Relaxed crystal structures

V5O6 (P-1), relaxed in r2SCAN+U:
{"group": "P-1", "cell": {"a": 5.14, "b": 5.151, "c": 5.157, "alpha": 98.43, "beta": 118.96, "gamma": 99.98}, "sites": [["V", "1a", 0, 0, 0], ["V", "2i", 0.1652, 0.4905, 0.8294], ["V", "2i", 0.345, 0.0013, 0.6521], ["O", "2i", 0.0494, 0.2312, 0.4035], ["O", "2i", 0.2405, 0.7538, 0.2392], ["O", "2i", 0.4109, 0.2283, 0.0539]]}

VWO4 (P2/c), relaxed in HSEsol:
{"group": "P2/c", "cell": {"a": 4.655, "b": 5.692, "c": 4.901, "beta": 90.57}, "sites": [["V", "2e", 0, 0.1488, 0.25], ["W", "2f", 0.5, 0.6745, 0.25], ["O", "4g", 0.2476, 0.1273, 0.9006], ["O", "4g", 0.2837, 0.3931, 0.4301]]}

TiV5O8 (Cm), relaxed in r2SCAN+U:
{"group": "Cm", "cell": {"a": 10.463, "b": 5.93, "c": 5.978, "beta": 124.38}, "sites": [["Ti", "2a", 0, 0, 0], ["V", "2a", 0.0007, 0, 0.4927], ["V", "2a", 0.3688, 0, 0.1125], ["V", "2a", 0.6202, 0, 0.8712], ["V", "4b", 0.2495, 0.2601, 0.4963], ["O", "2a", 0.2434, 0, 0.2544], ["O", "2a", 0.2462, 0, 0.7257], ["O", "2a", 0.7575, 0, 0.2584], ["O", "2a", 0.7589, 0, 0.7531], ["O", "4b", 0.0074, 0.2469, 0.2448], ["O", "4b", 0.4935, 0.2617, 0.7452]]}

NbV3O6 (R3), relaxed in r2SCAN+U:
{"group": "R3", "cell": {"a": 5.125, "c": 14.152}, "sites": [["Nb", "3a", 0, 0, 0.149], ["V", "3a", 0, 0, 0.341], ["V", "3a", 0, 0, 0.651], ["V", "3a", 0, 0, 0.8422], ["O", "9b", 0.3078, -0.0074, 0.2436], ["O", "9b", 0.6795, 0.9845, 0.7468]]}

CrV2O4 (Imma), relaxed in r2SCAN+U:
{"group": "Imma", "cell": {"a": 6.002, "b": 5.896, "c": 8.454}, "sites": [["V", "4e", 0, 0.25, 0.1206], ["V", "4b", 0, 0, 0.5], ["Cr", "4d", 0.25, 0.25, 0.75], ["O", "8h", 0, 0.9793, 0.2513], ["O", "8i", 0.2531, 0.25, 0.9859]]}
